Relaxed point defects in LiMgBO3 (C2/c)

Each is one defect in a periodic cell, named by the atoms that it adds and removes. Nearby atoms may have rearranged, and its site needn't be the most stable one. Unless it was free, the lattice is the bulk crystal's, which may come from another functional.

O in place of one B atom (B15Li16Mg16O49, charge -2, atomic moments summing to 0.9 μB), relaxed in r2SCAN:
96
Lattice="10.2183 0 0.9039 5.1091 -8.9475 0.452 -4.0349 0 -10.2786" pbc="T T T"
O 0.175 -3.502 -9.222
Li -3.257 -0.023 -9.165
Mg 1.188 -5.142 -8.95
O 2.979 -3.486 -8.909
O 3.078 -7.423 -8.797
O 5.63 -2.838 -8.624
Mg -0.003 -1.672 -8.611
Li 6.935 -8.8 -8.482
O 8.217 -7.386 -8.439
B 4.326 -7.454 -8.262
Li 4.565 -4.471 -8.311
Mg 4.06 -1.583 -8.339
O 5.052 -8.616 -8.076
Mg 6.903 -5.997 -8.041
B 6.848 -2.895 -7.96
O 2.082 -1.389 -8.035
O 2.69 -4.453 -7.95
B 9.446 -7.46 -7.789
O 4.965 -6.26 -7.841
O 10.059 -8.667 -7.615
O 7.31 -4.158 -7.641
O 7.516 -1.763 -7.587
Li 9.117 -4.325 -7.364
O 9.959 -6.25 -7.312
O -0.619 -1.798 -6.6
B -0.127 -3.019 -6.155
O 4.252 -1.849 -6.207
Li 4.989 -8.859 -6.127
O 1.79 -6.232 -6.074
Mg 2.283 -1.451 -6.057
Li 4.958 -0.007 -6.114
Li 2.44 -4.454 -6.025
B 2.35 -7.454 -5.89
O 6.971 -6.256 -5.916
Mg 4.964 -6.029 -5.77
O 4.29 -4.192 -5.657
B 4.898 -2.968 -5.698
Li 7.392 -4.389 -5.629
O 1.143 -3.046 -5.614
Mg 7.601 -1.469 -5.607
O 3.696 -7.545 -5.486
B 7.462 -7.454 -5.421
O 9.325 -4.158 -5.379
O 6.653 -8.55 -5.331
Mg 10.064 -6.013 -5.257
O 6.203 -2.849 -5.215
O 11.84 -8.629 -5.039
O 8.779 -7.522 -4.976
O 2.501 -1.406 -3.875
O 5.1 -6.052 -3.678
Mg 1.261 -2.919 -3.574
O -0.571 -0.365 -3.576
O 7.685 -1.476 -3.459
Li 6.376 -8.869 -3.391
Mg 3.804 -7.52 -3.433
O 1.869 -4.783 -3.428
Li 3.805 -4.54 -3.409
B 3.782 -1.491 -3.36
O 10.124 -5.984 -3.156
Mg 6.3 -2.894 -3.184
O 4.531 -0.348 -3.165
Li 11.489 -8.914 -3.054
B 6.36 -5.975 -3.108
O 6.996 -4.762 -2.969
O 4.299 -2.731 -3.029
Mg 8.895 -7.49 -2.904
B 8.937 -1.519 -2.876
O 6.955 -7.155 -2.663
B 11.438 -5.971 -2.707
Li 8.894 -4.531 -2.732
O 9.484 -2.732 -2.466
O 12.042 -7.178 -2.312
O 1.349 -2.683 -1.478
O 3.697 -4.899 -1.355
O 3.895 -7.272 -1.342
O 6.289 -2.609 -1.162
Li 4.44 -0.081 -1.163
B 4.404 -6.015 -1.068
B 1.905 -1.473 -1.001
O 1.124 -0.337 -0.983
Li 6.99 -4.403 -0.87
Mg 4.305 -3.074 -0.863
O 8.97 -7.17 -0.804
B 6.879 -1.462 -0.652
Li 9.564 -0.118 -0.656
O 8.852 -4.777 -0.556
O 3.23 -1.435 -0.633
O 6.206 -0.264 -0.612
Mg 6.969 -7.428 -0.503
O 5.66 -5.886 -0.461
Li 12.082 -4.547 -0.523
B 9.535 -5.963 -0.417
Mg 9.571 -2.922 -0.349
Mg 12.126 -7.42 -0.224
O 8.187 -1.496 -0.184
O 10.826 -5.937 0.107

Li in place of one O atom (B16Li17Mg16O47, charge +1), loosely relaxed in r2SCAN:
96
Lattice="10.2183 0 0.9039 5.1091 -8.9475 0.452 -4.0349 0 -10.2786" pbc="T T T"
Li 1.999 -8.933 -9.126
O 0.489 -2.99 -9.038
Mg -0.792 -1.5 -8.755
O 5.602 -2.903 -8.62
Mg 1.887 -6.025 -8.518
Li -0.749 -4.428 -8.522
B 1.768 -2.975 -8.505
Mg 4.239 -1.451 -8.49
B 4.184 -7.37 -8.359
O 8.204 -7.475 -8.347
O 2.462 -4.136 -8.305
O 4.864 -8.563 -8.164
Mg 6.877 -5.94 -8.092
Li 4.344 -4.354 -8.083
O 2.325 -1.742 -8.135
B 6.868 -2.903 -8.049
Li 6.821 -8.834 -7.865
O 10.271 -8.627 -7.887
B 9.522 -7.456 -7.885
O 4.842 -6.212 -7.906
O 7.558 -4.065 -7.846
O 7.402 -1.655 -7.642
O 10.078 -6.275 -7.427
Li 5.935 -0.558 -6.934
O -0.673 -1.746 -6.661
O 1.875 -6.259 -6.406
Li 2.429 -4.392 -6.267
B -0.114 -2.971 -6.272
O 4.463 -1.645 -6.234
Li 4.968 -8.826 -6.083
B 2.384 -7.467 -5.957
O 6.939 -6.207 -5.998
O 4.321 -4.061 -6.02
Mg 2.425 -1.474 -6.039
O 6.829 -8.592 -5.795
Mg 4.936 -5.949 -5.777
Li 7.522 -4.364 -5.789
B 4.998 -2.892 -5.822
O 1.166 -2.982 -5.735
B 7.509 -7.414 -5.595
O 9.412 -4.136 -5.556
O 3.679 -7.508 -5.457
Mg 7.644 -1.448 -5.364
Mg 10.107 -5.976 -5.325
O 6.262 -2.881 -5.244
Li 4.811 0 -5.158
O 11.834 -8.625 -5.087
O 8.769 -7.428 -5.005
O 2.538 -1.457 -3.946
O 5.075 -5.94 -3.709
Mg 1.27 -2.966 -3.672
O -0.582 -0.322 -3.58
Li 1.273 -0.017 -3.554
Mg 3.807 -7.449 -3.393
O 1.949 -4.78 -3.384
B 3.803 -1.487 -3.376
O 7.662 -1.472 -3.364
O 4.507 -0.298 -3.276
B 6.352 -5.949 -3.163
O 10.22 -5.937 -3.249
Mg 6.343 -2.96 -3.168
Li 3.812 -4.535 -3.12
O 7.042 -4.784 -2.966
O 4.361 -2.679 -2.958
Mg 8.906 -7.372 -2.933
B 8.957 -1.499 -2.852
Li 6.373 -0.036 -2.871
O 6.921 -7.161 -2.757
B 11.489 -5.955 -2.679
Li 8.928 -4.517 -2.731
O 9.527 -2.717 -2.522
O 12.047 -7.16 -2.265
O 1.322 -2.656 -1.535
O 3.891 -7.173 -1.274
O 1.225 -0.271 -1.162
O 3.783 -4.799 -1.066
O 6.391 -2.706 -1.065
B 1.902 -1.48 -1.106
Li 4.425 -0.025 -0.982
O 9.029 -7.161 -0.882
B 4.461 -5.974 -0.868
Li 6.997 -4.512 -0.859
O 6.285 -0.31 -0.853
Mg 4.439 -2.976 -0.818
Mg 7.063 -7.363 -0.716
B 6.963 -1.494 -0.712
Li 9.565 -0.043 -0.659
O 8.876 -4.792 -0.635
O 3.174 -1.479 -0.563
B 9.573 -5.953 -0.439
Li 12.125 -4.523 -0.442
Mg 9.571 -2.97 -0.418
O 5.746 -5.966 -0.317
Mg 12.126 -7.435 -0.153
O 8.26 -1.483 -0.213
O 10.838 -5.94 0.135

Li in place of one O atom (B16Li17Mg16O47, charge +3), loosely relaxed in r2SCAN:
96
Lattice="10.2183 0 0.9039 5.1091 -8.9475 0.452 -4.0349 0 -10.2786" pbc="T T T"
B 4.304 -7.758 -9.161
O 0.52 -2.9 -9.027
Li 1.871 -0.14 -9.009
O 3.011 -7.475 -8.889
Mg -0.794 -1.467 -8.724
Mg 1.71 -5.953 -8.584
O 5.65 -2.936 -8.613
Li -0.698 -4.272 -8.473
B 1.813 -2.939 -8.522
O 5.126 -8.527 -8.429
O 8.235 -7.614 -8.407
O 2.443 -4.149 -8.371
Mg 4.404 -1.392 -8.363
Li 1.838 -8.838 -8.187
Mg 7.392 -5.895 -8.104
O 2.436 -1.755 -8.132
Li 4.262 -4.088 -8.039
B 6.917 -2.89 -8.042
B 9.491 -7.458 -7.84
O 7.643 -4.037 -7.84
O 10.27 -8.545 -7.605
O 7.441 -1.682 -7.606
O 9.891 -6.165 -7.482
Li 5.304 -7.82 -6.764
O -0.744 -1.724 -6.625
O 1.839 -6.213 -6.493
Li 2.358 -4.36 -6.31
B -0.154 -2.939 -6.253
O 6.674 -6.31 -6.238
O 4.446 -1.664 -6.197
B 2.477 -7.371 -6.061
O 4.236 -4.053 -6.113
Mg 2.429 -1.456 -6.038
Li 7.529 -4.336 -5.826
B 4.953 -2.895 -5.834
O 6.626 -8.614 -5.65
B 7.341 -7.455 -5.687
O 1.13 -2.938 -5.734
Li 10.156 -8.818 -5.623
O 3.804 -7.308 -5.565
Li -0.22 -0.257 -5.573
O 9.392 -4.121 -5.529
Mg 7.487 -1.499 -5.501
Mg 4.955 -5.675 -5.417
Mg 10.076 -5.939 -5.329
O 12.041 -8.569 -5.223
O 8.636 -7.368 -5.219
O 6.201 -3.029 -5.241
O 2.511 -1.453 -3.946
Mg 1.231 -2.965 -3.668
O -0.653 -0.324 -3.722
O 5.057 -5.895 -3.506
Mg 3.762 -7.411 -3.356
O 1.811 -4.832 -3.402
B 3.765 -1.488 -3.359
O 7.584 -1.497 -3.423
Li 1.235 -0.107 -3.329
Mg 8.792 -7.535 -3.249
O 10.123 -6.095 -3.25
Mg 6.304 -2.983 -3.148
O 4.426 -0.285 -3.145
B 6.375 -5.931 -3.038
Li 3.667 -4.498 -2.991
Li 6.322 -0.052 -3.041
O 7.083 -4.784 -2.947
O 4.321 -2.689 -2.942
B 8.862 -1.529 -2.896
O 6.94 -7.163 -2.683
B 11.397 -6.031 -2.681
Li 8.94 -4.562 -2.732
O 9.461 -2.709 -2.503
O 12.009 -7.208 -2.249
O 1.307 -2.721 -1.54
O 1.14 -0.346 -1.354
O 3.874 -7.189 -1.273
Li 4.412 -0.171 -1.2
B 1.838 -1.509 -1.126
O 3.62 -4.797 -1.033
O 6.382 -2.72 -1.049
B 4.356 -5.937 -0.879
Li 6.981 -4.5 -0.784
Mg 4.384 -2.972 -0.797
Mg 6.73 -7.438 -0.702
B 6.95 -1.521 -0.656
O 6.228 -0.346 -0.737
Li 9.501 -0.097 -0.672
O 8.869 -4.849 -0.564
O 3.095 -1.453 -0.536
O 5.642 -5.868 -0.355
Li 12.008 -4.529 -0.445
Mg 9.55 -2.961 -0.404
Mg 12.118 -7.488 -0.189
O 8.793 -7.236 -0.177
B 9.511 -5.955 -0.178
O 8.248 -1.47 -0.156
O 10.803 -6.003 0.267

Li in place of one O atom (B16Li17Mg16O47, charge -1), loosely relaxed in r2SCAN:
96
Lattice="10.2183 0 0.9039 5.1091 -8.9475 0.452 -4.0349 0 -10.2786" pbc="T T T"
O 0.467 -3.019 -9.025
Mg -0.817 -1.578 -8.651
O 5.579 -3.042 -8.584
Mg 1.926 -6.063 -8.516
Li -0.789 -4.504 -8.532
B 1.759 -2.995 -8.496
O 8.135 -7.414 -8.278
O 2.475 -4.14 -8.344
Mg 4.298 -1.529 -8.3
Li 1.798 -8.848 -8.181
O 2.298 -1.774 -8.089
O 4.815 -8.667 -7.963
Mg 6.701 -6.029 -8.012
Li 4.296 -4.441 -7.961
B 6.86 -3.033 -8.031
Li 6.8 -8.899 -7.917
B 3.865 -7.486 -7.846
B 9.445 -7.451 -7.797
O 7.521 -4.215 -7.824
O 4.735 -6.251 -7.713
O 7.433 -1.824 -7.655
O 10.085 -8.659 -7.637
O 10.09 -6.276 -7.45
O -0.729 -1.834 -6.591
B 2.718 -7.497 -6.395
O 1.926 -6.213 -6.442
Li 2.396 -4.431 -6.254
B -0.153 -3.038 -6.21
O 4.367 -1.761 -6.195
Li 4.908 -8.844 -5.994
Mg 2.381 -1.498 -5.996
O 6.865 -6.238 -5.893
O 4.232 -4.12 -5.896
B 4.931 -2.96 -5.765
O 6.812 -8.629 -5.745
Mg 4.864 -5.986 -5.67
Li 7.509 -4.447 -5.731
O 1.131 -3.021 -5.669
Li 10.086 -8.882 -5.603
B 7.475 -7.442 -5.574
O 9.407 -4.22 -5.505
Mg 7.527 -1.507 -5.538
O 11.947 -8.643 -5.277
O 3.7 -7.502 -5.265
Mg 10.206 -6.035 -5.327
O 6.216 -2.964 -5.232
O 8.782 -7.441 -5.086
O 2.503 -1.463 -3.911
O 5.011 -5.873 -3.565
Mg 1.225 -2.973 -3.612
O 7.634 -1.469 -3.452
O -0.67 -0.321 -3.499
B 3.804 -1.492 -3.435
O 4.559 -0.336 -3.392
Li 1.2 -0.04 -3.403
Li 11.629 -8.738 -3.313
Mg 3.755 -7.433 -3.326
O 1.842 -4.808 -3.292
O 10.185 -6.014 -3.244
Mg 6.319 -2.917 -3.167
Mg 8.855 -7.458 -3.052
B 6.319 -5.902 -3.128
Li 3.722 -4.515 -3.093
O 7.035 -4.743 -2.971
O 4.327 -2.679 -2.939
B 8.888 -1.487 -2.859
O 6.897 -7.13 -2.783
Li 8.918 -4.55 -2.765
B 11.429 -6.005 -2.627
O 9.466 -2.709 -2.487
O 11.974 -7.199 -2.164
Li 4.76 -0.119 -1.569
O 1.324 -2.682 -1.449
O 1.218 -0.292 -1.392
O 3.849 -7.157 -1.194
O 6.36 -2.661 -1.052
B 1.884 -1.449 -1.117
O 3.63 -4.768 -1.013
O 8.978 -7.279 -0.902
B 4.377 -5.909 -0.854
Li 6.986 -4.482 -0.894
Mg 4.389 -2.963 -0.792
Mg 6.871 -7.352 -0.706
O 8.85 -4.864 -0.698
B 6.935 -1.492 -0.558
Li 9.529 -0.07 -0.582
B 9.498 -6.045 -0.451
O 3.17 -1.376 -0.549
O 6.225 -0.326 -0.518
O 5.686 -5.812 -0.42
Mg 9.535 -3.018 -0.374
Li 12.004 -4.562 -0.347
Mg 12.087 -7.457 -0.072
O 8.245 -1.531 -0.091
O 10.724 -6.031 0.19
Li 8.589 -8.437 0.586

Li in place of one O atom (B16Li17Mg16O47, charge -3), loosely relaxed in r2SCAN:
96
Lattice="10.2183 0 0.9039 5.1091 -8.9475 0.452 -4.0349 0 -10.2786" pbc="T T T"
Li -1.653 -0.007 -9.962
O 0.495 -3.18 -8.951
Li -0.791 -4.588 -8.594
O 5.639 -3.008 -8.634
Mg -0.775 -1.707 -8.63
Mg 1.969 -6.088 -8.511
B 1.798 -3.057 -8.509
O 2.58 -4.162 -8.363
Mg 4.301 -1.541 -8.367
O 8.144 -7.356 -8.316
O 2.291 -1.791 -8.178
Li 6.724 -8.889 -8.039
O 4.684 -8.732 -8.032
Mg 6.726 -5.986 -8.032
Li 4.373 -4.46 -8.005
B 6.883 -2.968 -8.012
O 10.09 -8.676 -7.866
B 9.461 -7.47 -7.865
B 3.841 -7.525 -7.849
O 7.534 -4.155 -7.766
O 4.768 -6.307 -7.709
O 7.416 -1.76 -7.576
O 10.128 -6.332 -7.423
Li 11.768 -8.854 -7.048
O -0.743 -1.885 -6.575
O 1.958 -6.196 -6.413
B 2.711 -7.498 -6.35
Li 2.451 -4.431 -6.269
O 4.378 -1.772 -6.313
B -0.145 -3.1 -6.226
Li 4.914 -8.86 -6.063
Mg 2.385 -1.493 -6.078
O 4.305 -4.132 -5.954
O 6.819 -8.61 -5.933
O 6.9 -6.222 -5.898
O 1.165 -3.076 -5.79
B 4.94 -2.934 -5.799
Mg 4.888 -6.005 -5.689
Li 7.5 -4.414 -5.686
B 7.489 -7.454 -5.621
O 9.394 -4.279 -5.464
Mg 7.535 -1.454 -5.472
Li 4.833 -0.161 -5.354
O 3.735 -7.53 -5.26
Mg 10.216 -6.114 -5.322
O 11.878 -8.603 -5.161
O 6.197 -2.892 -5.207
O 8.762 -7.496 -5.061
O 2.485 -1.436 -4.145
Mg 1.296 -2.924 -3.688
O 5.016 -5.85 -3.598
O -0.614 -0.333 -3.476
O 1.877 -4.794 -3.407
O 7.639 -1.441 -3.399
Mg 3.815 -7.454 -3.314
O 10.212 -6.045 -3.257
O 4.525 -0.329 -3.293
Li 1.289 -0.09 -3.307
B 6.329 -5.839 -3.158
Li 3.725 -4.484 -3.176
Mg 6.187 -2.818 -3.148
Li 11.541 -8.803 -3.013
Mg 8.874 -7.475 -2.98
O 7.01 -4.659 -3.003
B 3.454 -1.417 -3.01
O 4.233 -2.738 -2.87
B 8.923 -1.484 -2.859
O 6.922 -7.056 -2.824
Li 8.924 -4.523 -2.827
B 11.471 -5.997 -2.674
O 9.503 -2.719 -2.587
O 12.044 -7.157 -2.164
O 1.399 -2.619 -1.66
B 2.334 -1.392 -1.544
O 1.441 -0.183 -1.336
Li 4.5 -0.14 -1.287
O 3.905 -7.173 -1.208
O 6.333 -2.633 -1.032
O 8.975 -7.157 -0.907
B 4.378 -5.908 -0.859
O 3.544 -4.829 -0.915
Li 7.028 -4.39 -0.914
Mg 6.958 -7.226 -0.76
Mg 4.361 -3.019 -0.808
O 8.888 -4.761 -0.714
B 6.954 -1.465 -0.6
O 6.286 -0.276 -0.599
B 9.517 -5.959 -0.464
O 5.699 -5.729 -0.493
Li 12.012 -4.471 -0.472
Mg 9.675 -2.931 -0.445
Li 9.693 -0.036 -0.417
O 3.224 -1.525 -0.333
O 8.274 -1.543 -0.155
Mg 12.103 -7.401 -0.106
O 10.752 -5.942 0.173

Li in place of one O atom (B16Li17Mg16O47, charge +2, atomic moments summing to 0.3 μB), loosely relaxed in r2SCAN:
96
Lattice="10.2183 0 0.9039 5.1091 -8.9475 0.452 -4.0349 0 -10.2786" pbc="T T T"
B 4.356 -7.625 -9.053
O 0.512 -2.934 -9.03
Li 1.895 -0.082 -8.975
O 2.999 -7.506 -8.877
Mg -0.801 -1.473 -8.75
Mg 1.787 -5.95 -8.561
O 5.631 -2.971 -8.614
O 5.133 -8.583 -8.457
Li -0.734 -4.363 -8.525
B 1.802 -2.938 -8.516
O 8.191 -7.437 -8.388
Li 1.783 -8.859 -8.257
O 2.466 -4.124 -8.346
Mg 4.371 -1.459 -8.346
Mg 6.98 -5.895 -8.139
B 6.903 -2.93 -8.051
O 2.396 -1.734 -8.135
Li 4.316 -4.275 -8.038
O 7.614 -4.087 -7.859
B 9.468 -7.413 -7.836
O 10.159 -8.582 -7.66
O 7.431 -1.716 -7.633
O 10.026 -6.205 -7.43
Li 5.308 -7.803 -6.817
O -0.752 -1.727 -6.635
O 1.894 -6.197 -6.435
Li 2.364 -4.341 -6.289
B -0.162 -2.941 -6.266
O 4.438 -1.667 -6.198
B 2.484 -7.395 -6.06
O 6.742 -6.27 -6.101
O 4.213 -4.041 -6.035
Mg 2.428 -1.444 -6.036
Li 7.533 -4.373 -5.84
B 4.946 -2.894 -5.811
Li 10.125 -8.811 -5.673
O 6.649 -8.604 -5.677
O 1.122 -2.922 -5.735
B 7.378 -7.446 -5.647
Li -0.227 -0.228 -5.602
O 3.807 -7.395 -5.544
Mg 4.928 -5.722 -5.476
O 9.401 -4.13 -5.54
Mg 7.481 -1.488 -5.529
O 12.008 -8.567 -5.28
Mg 10.103 -5.949 -5.333
O 8.685 -7.413 -5.187
O 6.212 -3.007 -5.248
O 2.514 -1.448 -3.936
Mg 1.224 -2.964 -3.675
O -0.63 -0.333 -3.727
O 5.059 -5.917 -3.54
Mg 3.776 -7.427 -3.355
O 1.842 -4.82 -3.429
O 7.586 -1.474 -3.432
B 3.765 -1.481 -3.336
Li 1.24 -0.098 -3.314
Mg 8.818 -7.529 -3.218
O 10.137 -6.079 -3.241
Mg 6.312 -2.975 -3.166
B 6.37 -5.936 -3.053
O 4.419 -0.284 -3.082
Li 3.699 -4.504 -3.035
O 4.33 -2.688 -2.954
Li 6.315 -0.049 -2.959
O 7.061 -4.779 -2.938
B 8.867 -1.525 -2.908
O 6.95 -7.159 -2.681
B 11.418 -6.018 -2.686
Li 8.924 -4.575 -2.693
O 9.449 -2.713 -2.52
O 12.032 -7.199 -2.266
O 1.289 -2.726 -1.556
O 3.893 -7.189 -1.273
O 1.146 -0.351 -1.345
O 3.662 -4.799 -1.061
O 6.377 -2.684 -1.058
B 1.835 -1.523 -1.134
Li 4.401 -0.134 -1.093
B 4.39 -5.941 -0.881
Li 6.97 -4.488 -0.812
Mg 4.397 -2.977 -0.805
Mg 6.781 -7.445 -0.669
O 6.268 -0.306 -0.721
O 8.834 -4.826 -0.611
O 3.094 -1.496 -0.558
B 6.962 -1.5 -0.649
Li 9.503 -0.086 -0.608
Li 12.041 -4.522 -0.451
O 5.67 -5.871 -0.352
Mg 9.542 -2.978 -0.407
Mg 12.131 -7.421 -0.175
O 8.793 -7.207 -0.168
B 9.488 -5.926 -0.198
O 8.258 -1.485 -0.147
O 10.822 -5.945 0.115

Li in place of one O atom (B16Li17Mg16O47, charge -2, atomic moments summing to 0.5 μB), loosely relaxed in r2SCAN:
96
Lattice="10.2183 0 0.9039 5.1091 -8.9475 0.452 -4.0349 0 -10.2786" pbc="T T T"
Li -2.047 -0.273 -9.84
O 0.509 -3.176 -8.955
Li -0.773 -4.554 -8.57
O 5.668 -2.952 -8.644
Mg -0.713 -1.681 -8.62
Mg 1.942 -6.085 -8.495
B 1.813 -3.064 -8.516
O 2.582 -4.182 -8.369
Mg 4.302 -1.518 -8.394
O 8.159 -7.363 -8.346
O 2.309 -1.798 -8.184
Li 6.777 -8.878 -8.051
O 4.71 -8.689 -8.057
B 3.958 -7.48 -8.091
Mg 6.782 -5.951 -8.066
Li 4.395 -4.419 -8.067
B 6.908 -2.915 -8.028
O 10.133 -8.652 -7.939
B 9.473 -7.457 -7.894
O 4.783 -6.296 -7.814
O 7.562 -4.102 -7.788
O 7.441 -1.692 -7.586
O 10.118 -6.322 -7.417
Li 11.605 -8.92 -6.892
O -0.714 -1.842 -6.577
O 1.905 -6.199 -6.393
Li 2.466 -4.42 -6.27
O 4.407 -1.742 -6.325
B 2.542 -7.481 -6.207
B -0.137 -3.073 -6.23
Li 4.949 -8.857 -6.069
Mg 2.395 -1.491 -6.078
O 6.836 -8.603 -5.957
O 6.914 -6.211 -5.951
O 4.337 -4.123 -6.028
O 1.173 -3.08 -5.801
B 4.961 -2.921 -5.832
Mg 4.916 -5.988 -5.736
Li 7.496 -4.386 -5.723
B 7.497 -7.445 -5.644
O 9.378 -4.235 -5.482
O 3.72 -7.516 -5.374
Mg 7.557 -1.458 -5.424
Mg 10.154 -6.062 -5.313
O 6.208 -2.891 -5.218
Li 4.774 -0.182 -5.24
O 11.842 -8.604 -5.09
O 8.757 -7.477 -5.054
O 2.491 -1.432 -4.146
O 5.028 -5.89 -3.654
Mg 1.321 -2.939 -3.694
O -0.616 -0.323 -3.548
Mg 3.801 -7.458 -3.363
O 1.916 -4.808 -3.422
O 7.633 -1.468 -3.379
O 10.203 -6.002 -3.255
O 4.488 -0.308 -3.252
Li 1.277 -0.106 -3.309
B 6.325 -5.877 -3.162
Li 3.755 -4.506 -3.102
Mg 6.19 -2.857 -3.142
Mg 8.882 -7.447 -2.974
O 6.985 -4.693 -2.962
B 3.442 -1.41 -2.997
O 4.237 -2.723 -2.862
B 8.934 -1.493 -2.867
Li 11.475 -8.896 -2.785
O 6.918 -7.088 -2.814
Li 8.9 -4.507 -2.768
B 11.473 -5.989 -2.69
O 9.528 -2.716 -2.582
O 12.036 -7.17 -2.211
O 1.423 -2.641 -1.66
B 2.314 -1.401 -1.538
O 1.37 -0.207 -1.305
O 3.892 -7.183 -1.237
Li 4.426 -0.12 -1.205
O 3.676 -4.828 -0.961
O 6.338 -2.662 -1.018
O 9.007 -7.126 -0.904
Mg 7.034 -7.3 -0.779
B 4.424 -5.964 -0.835
Li 7.007 -4.431 -0.835
Mg 4.363 -2.98 -0.81
O 8.892 -4.74 -0.671
B 6.948 -1.48 -0.617
O 6.269 -0.291 -0.642
B 9.545 -5.928 -0.459
Li 12.082 -4.476 -0.472
Mg 9.692 -2.911 -0.453
O 5.731 -5.895 -0.35
Li 9.641 -0.024 -0.408
O 3.188 -1.518 -0.312
O 8.269 -1.532 -0.176
Mg 12.099 -7.417 -0.146
O 10.797 -5.916 0.149

Mg in place of one O atom (B16Li16Mg17O47, charge +2), loosely relaxed in r2SCAN:
96
Lattice="10.2183 0 0.9039 5.1091 -8.9475 0.452 -4.0349 0 -10.2786" pbc="T T T"
O 0.475 -3.032 -9.12
O 3.17 -7.271 -8.805
Mg -0.747 -1.469 -8.818
Li -0.793 -4.433 -8.659
B 1.772 -2.985 -8.692
Mg 1.689 -5.983 -8.576
O 5.573 -3.014 -8.565
Mg 4.411 -4.694 -8.495
O 2.513 -4.16 -8.523
O 8.181 -7.583 -8.393
Mg 4.322 -1.446 -8.425
Li 1.848 -8.901 -8.335
B 4.463 -7.31 -8.292
O 2.35 -1.819 -8.217
O 5.028 -8.539 -8.096
Mg 6.939 -6.098 -8.105
B 6.89 -3.007 -8.077
O 7.544 -4.21 -7.946
Li 6.874 -8.929 -7.848
B 9.45 -7.49 -7.838
O 7.492 -1.826 -7.679
O 10.187 -8.627 -7.627
O 9.941 -6.243 -7.447
Li 2.871 -3.254 -6.914
O -0.617 -1.775 -6.689
O 1.796 -6.278 -6.462
B -0.06 -2.976 -6.271
O 4.27 -4.248 -6.158
O 4.233 -1.871 -6.213
Li 4.906 -8.84 -6.065
B 2.42 -7.466 -6.071
O 6.988 -6.207 -6.014
Li 7.548 -4.393 -5.894
B 4.927 -3.034 -5.87
O 6.75 -8.557 -5.796
O 1.266 -3.011 -5.774
Mg 2.348 -1.3 -5.752
Li 10.128 -8.939 -5.58
B 7.507 -7.435 -5.603
Mg 5.048 -5.996 -5.642
Mg 7.58 -1.554 -5.551
O 3.68 -7.399 -5.481
O 12.032 -8.673 -5.377
Mg 10.047 -6.019 -5.352
Li 2.368 -4.798 -5.439
O 9.413 -4.136 -5.427
O 6.189 -3.021 -5.333
O 8.777 -7.528 -5.059
O 2.473 -1.458 -3.798
O 5.085 -5.965 -3.644
O 1.976 -4.862 -3.571
Mg 1.269 -3.013 -3.56
O -0.649 -0.379 -3.625
O 7.659 -1.592 -3.509
Mg 3.78 -7.489 -3.409
O 10.175 -5.983 -3.266
Li 8.938 -4.454 -3.288
B 3.794 -1.524 -3.339
Mg 6.314 -3.026 -3.221
O 4.51 -0.371 -3.216
Li 1.188 -0.077 -3.242
B 6.379 -6.003 -3.115
Mg 8.901 -7.48 -2.964
O 7.083 -4.832 -2.966
Li 3.776 -4.62 -3.009
O 4.325 -2.765 -3.001
B 8.924 -1.567 -2.93
Li 6.376 -0.129 -2.95
O 6.919 -7.218 -2.729
B 11.449 -6.035 -2.722
O 9.512 -2.78 -2.538
O 12.005 -7.229 -2.311
O 1.284 -2.736 -1.474
O 3.839 -7.219 -1.308
O 1.161 -0.335 -1.218
Li 4.441 -0.09 -1.157
O 3.707 -4.837 -1.058
O 6.399 -2.758 -1.092
B 1.851 -1.513 -1.086
O 8.987 -7.195 -0.884
B 4.398 -6.019 -0.896
Li 6.982 -4.589 -0.941
Mg 4.415 -3.001 -0.895
O 6.295 -0.374 -0.905
B 6.969 -1.545 -0.714
Mg 7.009 -7.452 -0.6
O 3.153 -1.49 -0.6
Li 9.516 -0.09 -0.644
Mg 9.515 -3.016 -0.461
O 5.674 -6.001 -0.357
B 9.528 -6.038 -0.371
Mg 12.097 -7.509 -0.207
O 8.763 -4.875 -0.24
O 8.253 -1.53 -0.168
Li 12.066 -4.523 -0.134
O 10.837 -5.997 0.088
